Relaxed point defects in Bi3O2Se3 (I4/mmm)

Each is one defect in a periodic cell, named by the atoms that it adds and removes. Nearby atoms may have rearranged, and its site needn't be the most stable one. Unless it was free, the lattice is the bulk crystal's, which may come from another functional.

Se in place of one Bi atom (Bi47O32Se49, charge +1), loosely relaxed in r2SCAN+rVV10:
128
Lattice="8.0349 -8.0349 0 8.0349 8.0349 0 6.0262 2.0087 22.3652" pbc="T T T"
Se 10.049 -5.994 1.179
Se 6.026 -1.977 1.184
Se 10.048 -1.978 1.184
Se 14.063 -1.983 1.182
Se 6.03 2.033 1.185
Se 10.047 2.032 1.185
Se 14.061 2.039 1.18
Se 10.048 6.052 1.181
Bi 8.04 -3.992 2.587
Bi 12.059 -3.989 2.556
Bi 4.015 0.033 2.589
Bi 8.04 0.031 2.581
Bi 12.065 0.033 2.589
Bi 16.075 0.029 2.624
Bi 12.058 4.047 2.556
Bi 8.04 4.058 2.589
O 6.022 -3.991 3.829
O 10.057 -3.99 3.829
O 4.009 -1.988 3.818
O 8.04 -1.981 3.819
O 12.07 -1.988 3.819
O 6.026 0.027 3.831
O 10.051 0.028 3.83
O 4.017 2.045 3.821
O 8.04 2.039 3.821
O 12.063 2.045 3.822
O 6.026 4.049 3.832
O 10.053 4.049 3.833
O 8.042 -5.997 3.855
O 1.997 0.037 3.873
O 14.082 0.038 3.872
O 8.042 6.067 3.852
Bi 10.088 -5.964 5.037
Bi 14.019 -2.036 5.048
Bi 14.024 2.071 5.038
Bi 10.091 5.999 5.046
Bi 6.037 -1.977 5.059
Bi 10.04 -1.977 5.059
Bi 6.043 2.023 5.066
Bi 10.034 2.024 5.065
Se 12.07 -3.974 6.541
Se 8.042 -3.943 6.524
Se 4.035 0.023 6.518
Se 8.035 0.031 6.53
Se 12.045 0.023 6.518
Se 8.036 4.039 6.521
Se 12.043 4.061 6.538
Se 16.073 0.097 6.729
Se 16.068 0.333 8.99
Bi 12.095 -3.957 9.19
Bi 8.037 -3.899 9.156
Bi 4.011 0.01 9.156
Bi 12.056 0.007 9.158
Bi 8.039 0.064 9.184
Bi 8.035 4.069 9.168
Bi 12.009 4.068 9.194
Se 9.916 -6.175 9.62
Se 14.195 1.854 9.617
Se 10.062 -2.056 9.733
Se 14.04 -2.085 9.693
Se 6.012 -2.049 9.731
Se 10.048 1.943 9.72
Se 6.008 1.953 9.721
Se 10.062 5.95 9.692
Se 16.057 -0.085 12.544
Se 12.025 -4.09 12.606
Se 8.02 -0.061 12.614
Se 12.043 -0.067 12.599
Se 8.02 3.946 12.608
Se 12.057 3.943 12.607
Se 16.057 3.954 12.594
Se 12.034 7.968 12.6
Bi 10.036 -2.048 13.203
Bi 14.049 -2.046 13.182
Bi 14.058 1.944 13.196
Bi 18.054 1.945 13.201
Bi 6.005 1.965 13.198
Bi 10.041 1.965 13.195
Bi 10.03 5.985 13.184
Bi 14.044 5.984 13.206
Se 10.038 -2.024 15.85
Se 14.059 -2.022 15.838
Se 6.022 1.994 15.846
Se 10.041 1.993 15.846
Se 14.064 1.992 15.84
Se 18.07 1.994 15.843
Se 10.038 6.013 15.836
Se 14.058 6.011 15.85
Bi 12.057 -4.025 17.315
Bi 8.035 -0.007 17.315
Bi 12.054 -0.01 17.314
Bi 16.07 -0.013 17.313
Bi 8.035 4.01 17.31
Bi 12.048 4.01 17.314
Bi 16.07 4.011 17.319
Bi 12.052 8.025 17.313
O 12.052 -2.019 18.54
O 16.068 -2.02 18.541
O 8.034 2 18.541
O 12.053 1.999 18.54
O 16.067 1.998 18.54
O 20.084 1.998 18.54
O 12.05 6.015 18.541
O 16.068 6.016 18.544
O 14.057 -4.026 18.552
O 10.043 -0.01 18.554
O 14.058 -0.01 18.554
O 18.076 -0.01 18.552
O 10.043 4.009 18.552
O 14.058 4.007 18.554
O 18.076 4.007 18.554
O 14.057 8.024 18.554
Bi 10.042 -2.022 19.779
Bi 14.059 -2.023 19.779
Bi 6.024 1.995 19.779
Bi 10.042 1.995 19.777
Bi 14.059 1.996 19.776
Bi 18.076 1.996 19.776
Bi 10.041 6.013 19.777
Bi 14.059 6.014 19.779
Se 12.054 -4.026 21.204
Se 8.033 -0.003 21.205
Se 12.049 -0.007 21.208
Se 16.072 -0.009 21.208
Se 8.035 4.009 21.203
Se 12.048 4.015 21.209
Se 16.07 4.014 21.209
Se 12.054 8.03 21.206

Se in place of one Bi atom (Bi47O32Se49, charge -1), loosely relaxed in r2SCAN+rVV10:
128
Lattice="8.0349 -8.0349 0 8.0349 8.0349 0 6.0262 2.0087 22.3652" pbc="T T T"
Se 9.982 -6.054 1.17
Se 5.966 -2.038 1.175
Se 9.984 -2.039 1.171
Se 13.999 -2.043 1.162
Se 5.96 1.964 1.165
Se 9.992 1.969 1.165
Se 13.996 1.99 1.17
Se 9.976 5.996 1.162
Bi 7.962 -4.052 2.615
Bi 11.99 -4.051 2.582
Bi 3.934 -0.044 2.606
Bi 7.968 -0.045 2.613
Bi 11.994 -0.043 2.602
Bi 15.995 -0.015 2.615
Bi 7.963 3.966 2.583
Bi 11.973 3.989 2.581
O 7.979 -6.061 3.841
O 9.995 -4.057 3.841
O 5.96 -4.037 3.835
O 3.96 -2.044 3.824
O 7.992 -2.043 3.835
O 11.989 -2.048 3.809
O 1.934 -0.036 3.846
O 5.962 -0.036 3.835
O 9.994 -0.033 3.837
O 14.006 -0.034 3.844
O 3.949 1.976 3.824
O 7.983 1.97 3.819
O 11.999 1.988 3.814
O 5.966 3.962 3.816
O 9.986 3.984 3.819
O 7.971 5.978 3.793
Bi 10.016 -6.013 5.07
Bi 14.005 -2.06 5.053
Bi 5.936 -2.042 5.092
Bi 9.985 -2.038 5.084
Bi 5.959 1.964 5.073
Bi 9.985 1.971 5.071
Bi 13.951 2.026 5.08
Bi 9.96 5.976 5.056
Se 7.989 -4.064 6.525
Se 12.006 -4.073 6.546
Se 3.947 -0.059 6.542
Se 15.931 -0.051 6.512
Se 8 -0.018 6.526
Se 12.019 -0.023 6.521
Se 7.99 3.953 6.478
Se 12.012 3.986 6.566
Se 16.06 -0.83 8.704
Bi 8.097 4.186 9.125
Bi 8.058 -4.157 9.185
Bi 12.003 -4.074 9.227
Bi 4.039 0.003 9.215
Bi 8.065 0.019 9.187
Bi 12.035 0.094 9.186
Bi 12.163 3.984 9.281
Se 10.096 -6.033 9.721
Se 6.126 -1.961 9.748
Se 10.051 -1.949 9.721
Se 14.126 1.999 9.742
Se 6.123 2.151 9.748
Se 13.979 -1.827 9.764
Se 10.014 2.161 9.771
Se 10.303 6.089 10.014
Se 16.146 0.069 12.546
Se 12.118 -3.928 12.643
Se 8.086 0.084 12.642
Se 12.077 0.089 12.636
Se 8.088 4.143 12.637
Se 16.128 4.08 12.64
Se 12.125 4.082 12.676
Se 12.15 8.128 12.663
Bi 14.123 2.038 13.14
Bi 18.125 2.043 13.145
Bi 10.094 -1.952 13.16
Bi 14.125 -1.909 13.191
Bi 6.085 2.08 13.176
Bi 10.092 2.077 13.178
Bi 10.099 6.111 13.183
Bi 14.116 6.075 13.174
Se 10.068 -1.992 15.822
Se 14.092 -1.987 15.837
Se 6.051 2.033 15.83
Se 10.064 2.03 15.834
Se 14.091 2.015 15.818
Se 18.099 2.019 15.819
Se 14.084 6.041 15.832
Se 10.06 6.043 15.861
Bi 12.064 -4.022 17.292
Bi 8.048 0.001 17.292
Bi 12.071 0.004 17.294
Bi 16.086 0.002 17.289
Bi 8.052 4.021 17.295
Bi 12.066 4.02 17.291
Bi 16.082 4.012 17.287
Bi 12.058 8.034 17.289
O 14.075 -4.012 18.539
O 12.071 -2.001 18.521
O 16.084 -2.001 18.533
O 10.063 0.005 18.536
O 14.075 0.006 18.54
O 18.099 0.01 18.542
O 8.053 2.016 18.527
O 12.071 2.015 18.525
O 16.088 2.018 18.526
O 20.105 2.019 18.524
O 10.064 4.02 18.542
O 14.08 4.022 18.536
O 18.098 4.021 18.533
O 12.074 6.034 18.526
O 16.089 6.034 18.52
O 14.08 8.041 18.536
Bi 10.071 -2 19.758
Bi 14.087 -2.001 19.765
Bi 6.054 2.017 19.763
Bi 10.071 2.017 19.767
Bi 14.087 2.018 19.763
Bi 18.104 2.019 19.766
Bi 10.069 6.036 19.765
Bi 14.088 6.037 19.759
Se 12.07 -4.019 21.193
Se 8.056 -0.001 21.186
Se 12.068 -0.002 21.198
Se 16.084 -0.003 21.194
Se 8.051 4.015 21.193
Se 12.064 4.017 21.189
Se 16.085 4.015 21.188
Se 12.063 8.033 21.186

Se in place of one Bi atom (Bi47O32Se49, charge -3), loosely relaxed in r2SCAN+rVV10:
128
Lattice="8.0349 -8.0349 0 8.0349 8.0349 0 6.0262 2.0087 22.3652" pbc="T T T"
Se 9.977 -6.034 1.156
Se 5.972 -1.999 1.153
Se 9.998 -2.007 1.155
Se 14.002 -2.012 1.162
Se 5.984 2.011 1.158
Se 9.997 2.015 1.155
Se 14.012 2.011 1.154
Se 9.984 6.036 1.156
Bi 11.972 -4.053 2.624
Bi 7.978 -4.003 2.6
Bi 3.955 0.01 2.613
Bi 7.987 0.007 2.633
Bi 11.995 0.004 2.617
Bi 15.987 -0.024 2.609
Bi 7.981 4.014 2.632
Bi 11.999 4.031 2.603
O 7.973 -6.014 3.76
O 5.96 -4.007 3.791
O 9.993 -4.034 3.832
O 3.964 -2.003 3.81
O 8.012 -2 3.809
O 11.988 -2.028 3.822
O 1.966 -0.004 3.795
O 5.985 0.009 3.831
O 10.003 -0.002 3.849
O 13.99 -0.015 3.822
O 3.98 2 3.835
O 8.001 2.015 3.839
O 11.973 2.017 3.802
O 5.966 4.001 3.841
O 9.997 4.024 3.841
O 7.982 6.017 3.824
Bi 9.89 -6.063 5.108
Bi 13.943 -2.056 5.097
Bi 5.942 -2.005 5.106
Bi 9.979 -2.02 5.086
Bi 5.936 1.996 5.1
Bi 10.016 2.029 5.09
Bi 14.016 2.03 5.076
Bi 9.979 6.043 5.085
Se 7.926 -4.005 6.407
Se 15.916 0 6.361
Se 4.036 -0.056 6.516
Se 8.013 -0.021 6.529
Se 12.03 -0.002 6.525
Se 8.009 4.054 6.532
Se 12.008 -4.048 6.591
Se 12.023 4.028 6.57
Se 17.031 0.89 8.292
Bi 8.151 -4.621 9.036
Bi 4.013 -0.051 9.234
Bi 8.069 -0.089 9.193
Bi 12.12 -0.045 9.203
Bi 8.087 4.151 9.2
Bi 12.219 -3.908 9.305
Bi 12.059 4.035 9.3
Se 10.067 -2.07 9.747
Se 6.088 -2.046 9.781
Se 14.224 -1.863 9.77
Se 6.131 2.009 9.771
Se 10.05 2.01 9.759
Se 13.972 2.008 9.94
Se 10.077 6.058 9.888
Se 10.436 -5.901 10.362
Se 16.138 0.07 12.565
Se 8.065 0.003 12.682
Se 12.068 0.017 12.685
Se 8.064 4.044 12.685
Se 12.068 4.03 12.713
Se 16.111 4.005 12.689
Se 12.119 8.03 12.736
Se 12.144 -3.956 12.782
Bi 10.062 -2.021 13.128
Bi 14.116 -1.958 13.133
Bi 6.055 2.009 13.142
Bi 10.057 2.01 13.147
Bi 14.1 1.999 13.136
Bi 10.049 6.058 13.103
Bi 14.088 6.011 13.151
Bi 18.086 2 13.26
Se 10.049 -2.031 15.805
Se 14.078 -1.995 15.82
Se 6.034 1.999 15.813
Se 10.051 1.999 15.813
Se 14.076 1.995 15.829
Se 10.039 6.04 15.812
Se 14.072 6.011 15.826
Se 18.065 1.988 15.956
Bi 12.05 -4.034 17.277
Bi 8.034 -0.019 17.272
Bi 12.063 -0.016 17.269
Bi 16.069 -0.018 17.272
Bi 8.037 4.017 17.269
Bi 12.052 4.008 17.27
Bi 16.067 3.992 17.278
Bi 12.04 8.016 17.276
O 14.062 -4.029 18.525
O 12.052 -2.021 18.512
O 16.068 -2.027 18.524
O 10.041 -0.015 18.52
O 14.047 -0.016 18.535
O 18.085 -0.023 18.547
O 8.037 1.997 18.505
O 12.047 1.998 18.506
O 16.057 2.001 18.539
O 20.101 1.999 18.527
O 10.044 4.006 18.523
O 14.052 4.006 18.53
O 18.082 4.015 18.539
O 12.054 6.011 18.516
O 16.07 6.016 18.516
O 14.066 8.022 18.528
Bi 6.034 1.994 19.747
Bi 10.047 1.992 19.741
Bi 10.046 -2.024 19.752
Bi 14.061 -2.025 19.754
Bi 14.06 1.995 19.757
Bi 18.081 1.994 19.755
Bi 10.049 6.012 19.76
Bi 14.065 6.013 19.753
Se 12.044 -4.036 21.177
Se 8.033 -0.019 21.179
Se 12.047 -0.01 21.176
Se 16.068 -0.008 21.177
Se 8.039 4.014 21.179
Se 12.052 4.009 21.18
Se 16.064 4.001 21.177
Se 12.051 8.028 21.184

Se in place of one O atom (Bi48O31Se49, charge +2), loosely relaxed in r2SCAN+rVV10:
128
Lattice="8.0349 -8.0349 0 8.0349 8.0349 0 6.0262 2.0087 22.3652" pbc="T T T"
Se 6.698 -6.026 0.97
Se 9.376 -6.026 0.969
Se 13.992 -2.154 1.135
Se 5.96 -1.853 1.138
Se 10.117 -1.851 1.137
Se 10.124 5.875 1.136
Se 5.977 2.015 1.168
Se 10.099 2.008 1.167
Bi 8.043 -3.518 2.533
Bi 8.036 7.541 2.532
Bi 8.04 0.127 2.573
Bi 8.042 3.896 2.573
Bi 11.982 -3.983 2.699
Bi 3.948 -0.026 2.698
Bi 12.135 -0.028 2.702
Bi 12.133 4.051 2.701
Se 8.03 -6.025 3.646
O 5.944 0.044 3.835
O 10.132 0.042 3.833
O 5.945 3.981 3.833
O 10.137 3.978 3.834
O 6.032 -3.816 3.894
O 10.04 -3.811 3.88
O 4.021 -2.004 3.853
O 12.054 -2.006 3.855
O 8.036 -1.792 3.931
O 2.011 -0.193 3.889
O 14.076 -0.213 3.874
O 3.903 2.013 3.881
O 8.039 2.012 3.887
O 12.178 2.01 3.885
O 8.045 5.814 3.931
Bi 14.059 -2.062 5.136
Bi 10.055 -1.952 5.136
Bi 6.023 -1.948 5.139
Bi 6.012 2.014 5.124
Bi 10.065 2.01 5.124
Bi 10.055 5.976 5.137
Bi 10.21 -6.034 5.348
Bi 13.897 2.036 5.363
Se 16.071 -0.014 6.547
Se 8.04 -3.996 6.55
Se 12.033 -4.015 6.594
Se 4.005 0.008 6.598
Se 12.078 0 6.594
Se 8.038 0.084 6.56
Se 8.04 3.937 6.561
Se 12.066 4.02 6.602
Bi 8.037 -3.994 9.199
Bi 8.038 0.022 9.214
Bi 16.074 -0.022 9.195
Bi 8.039 3.993 9.214
Bi 12.04 -4.02 9.277
Bi 4.007 0.003 9.283
Bi 12.072 0.002 9.278
Bi 12.074 4.013 9.288
Se 10.027 -6.029 9.717
Se 6.031 -1.998 9.724
Se 10.044 -1.999 9.72
Se 14.068 -2.022 9.713
Se 14.082 2.006 9.713
Se 10.045 6.012 9.719
Se 6.023 2.007 9.764
Se 10.051 2.005 9.766
Se 12.053 -4.016 12.617
Se 8.035 0.005 12.624
Se 12.052 0.004 12.622
Se 16.071 -0.002 12.617
Se 8.035 4.017 12.621
Se 12.05 4.019 12.617
Se 16.071 4.022 12.614
Se 12.051 8.035 12.622
Bi 10.04 -2.011 13.166
Bi 14.063 -2.005 13.163
Bi 6.028 2.006 13.17
Bi 10.036 2.009 13.176
Bi 14.066 2.013 13.17
Bi 18.074 2.011 13.167
Bi 10.035 6.025 13.168
Bi 14.065 6.022 13.171
Se 10.046 -2.01 15.815
Se 14.054 -2.001 15.81
Se 6.024 2.001 15.814
Se 10.037 2.007 15.822
Se 14.057 2.025 15.82
Se 18.082 2.005 15.816
Se 10.038 6.024 15.814
Se 14.06 6.007 15.821
Bi 8.025 -0.004 17.234
Bi 12.055 0 17.235
Bi 16.06 -0.001 17.234
Bi 12.057 8.03 17.234
Bi 12.036 -4.02 17.258
Bi 8.046 4.014 17.258
Bi 12.044 4.015 17.27
Bi 16.073 4.014 17.269
O 14.058 -4.02 18.483
O 12.05 -1.991 18.476
O 16.065 -1.99 18.475
O 10.041 -0.003 18.497
O 14.058 0.019 18.493
O 18.076 -0.002 18.496
O 8.031 1.986 18.477
O 12.037 2.007 18.501
O 16.08 2.006 18.5
O 20.086 1.987 18.476
O 10.021 4.015 18.532
O 14.058 4.014 18.507
O 18.094 4.015 18.531
O 12.036 6.023 18.5
O 16.081 6.023 18.5
O 14.058 8.009 18.494
Bi 10.014 -1.978 19.711
Bi 14.058 -1.996 19.661
Bi 6.023 1.99 19.661
Bi 10.066 1.971 19.712
Bi 14.057 2.012 19.738
Bi 18.049 1.972 19.711
Bi 14.058 6.016 19.738
Bi 10.066 6.058 19.711
Se 12.078 -4.02 21.143
Se 8.007 4.017 21.143
Se 8.019 -0.017 21.168
Se 12.067 0.009 21.17
Se 16.05 0.011 21.17
Se 12.043 4.014 21.192
Se 16.072 4.014 21.192
Se 12.068 8.016 21.167

Se in place of one O atom (Bi48O31Se49, charge +1, atomic moments summing to 0.7 μB), loosely relaxed in r2SCAN+rVV10:
128
Lattice="8.0349 -8.0349 0 8.0349 8.0349 0 6.0262 2.0087 22.3652" pbc="T T T"
Se 9.834 -6.022 1.106
Se 13.988 -2.132 1.125
Se 5.956 -1.881 1.132
Se 10.126 -1.882 1.127
Se 14.281 2.008 1.107
Se 10.13 5.898 1.129
Se 5.999 2.016 1.159
Se 10.085 2.011 1.159
Bi 8.055 -3.639 2.433
Bi 16.063 -0.375 2.43
Bi 8.04 0.094 2.578
Bi 8.047 3.929 2.577
Bi 11.967 -4.014 2.657
Bi 3.935 0.006 2.655
Bi 12.154 0.003 2.659
Bi 12.15 4.018 2.66
Se 8.024 -6.025 3.708
O 10.05 -3.847 3.841
O 4.023 -2.003 3.831
O 12.054 -2.007 3.836
O 14.069 -0.184 3.828
O 5.984 0.045 3.823
O 10.092 0.039 3.822
O 5.988 3.985 3.82
O 10.1 3.978 3.823
O 6.013 -3.859 3.872
O 8.035 -1.872 3.852
O 2.03 -0.147 3.861
O 3.945 2.016 3.886
O 8.041 2.013 3.86
O 12.141 2.008 3.891
O 8.051 5.893 3.85
Bi 6.025 -1.964 5.068
Bi 10.055 -1.97 5.064
Bi 14.063 -2.043 5.061
Bi 6.029 2.017 5.096
Bi 10.052 2.008 5.096
Bi 10.056 5.996 5.065
Bi 10.221 -6.048 5.349
Bi 13.885 2.059 5.371
Se 8.041 0.06 6.549
Se 8.045 3.964 6.546
Se 8.038 -4.01 6.557
Se 12.05 -3.994 6.584
Se 4.03 -0.015 6.594
Se 12.062 -0.017 6.578
Se 16.07 -0.004 6.552
Se 12.045 4.053 6.597
Bi 8.04 -3.996 9.197
Bi 8.041 0.021 9.19
Bi 12.063 0 9.249
Bi 16.077 -0.021 9.188
Bi 8.041 3.996 9.187
Bi 12.041 -4.018 9.253
Bi 4.009 0.004 9.266
Bi 12.064 4.017 9.274
Se 10.03 -6.029 9.723
Se 6.032 -1.994 9.746
Se 10.042 -1.997 9.74
Se 14.068 -2.02 9.736
Se 14.08 2.006 9.711
Se 10.043 6.016 9.741
Se 6.026 2.008 9.769
Se 10.048 2.005 9.77
Se 12.054 -4.013 12.634
Se 8.035 0.007 12.636
Se 12.053 0.002 12.637
Se 16.07 -0.003 12.637
Se 8.033 4.019 12.634
Se 12.049 4.021 12.64
Se 16.07 4.022 12.635
Se 12.051 8.038 12.639
Bi 10.038 -2.01 13.176
Bi 14.062 -2.009 13.18
Bi 6.028 2.009 13.183
Bi 10.036 2.009 13.18
Bi 14.064 2.01 13.176
Bi 18.073 2.011 13.175
Bi 10.036 6.024 13.179
Bi 14.065 6.025 13.179
Se 10.041 -2.01 15.825
Se 14.057 -2.015 15.824
Se 6.021 2.006 15.828
Se 10.04 2.006 15.828
Se 14.055 2.008 15.826
Se 18.077 2.006 15.826
Se 10.04 6.025 15.826
Se 14.057 6.024 15.828
Bi 12.034 -4.021 17.27
Bi 8.029 0.001 17.267
Bi 12.05 -0.009 17.268
Bi 16.064 -0.009 17.266
Bi 8.046 4.013 17.269
Bi 12.052 4.014 17.275
Bi 16.061 4.014 17.274
Bi 12.052 8.035 17.267
O 14.057 -4.021 18.507
O 12.047 -2.008 18.504
O 16.067 -2.008 18.502
O 10.04 -0.004 18.508
O 14.057 -0.009 18.519
O 18.075 -0.003 18.507
O 8.032 2.002 18.504
O 12.052 2.005 18.503
O 16.063 2.005 18.501
O 20.082 2.002 18.503
O 10.041 4.013 18.525
O 14.058 4.013 18.52
O 18.073 4.013 18.525
O 12.051 6.023 18.502
O 16.064 6.023 18.502
O 14.057 8.036 18.52
Bi 10.021 -1.999 19.733
Bi 14.057 -2.024 19.712
Bi 6.021 2.016 19.711
Bi 10.055 1.99 19.733
Bi 14.056 2.001 19.74
Bi 18.057 1.991 19.732
Bi 10.056 6.036 19.732
Bi 14.056 6.024 19.739
Se 11.997 -4.023 21.172
Se 8.021 0.001 21.167
Se 12.06 -0.008 21.169
Se 16.056 -0.007 21.165
Se 8.084 4.018 21.17
Se 12.053 4.014 21.19
Se 16.06 4.013 21.19
Se 12.062 8.031 21.162
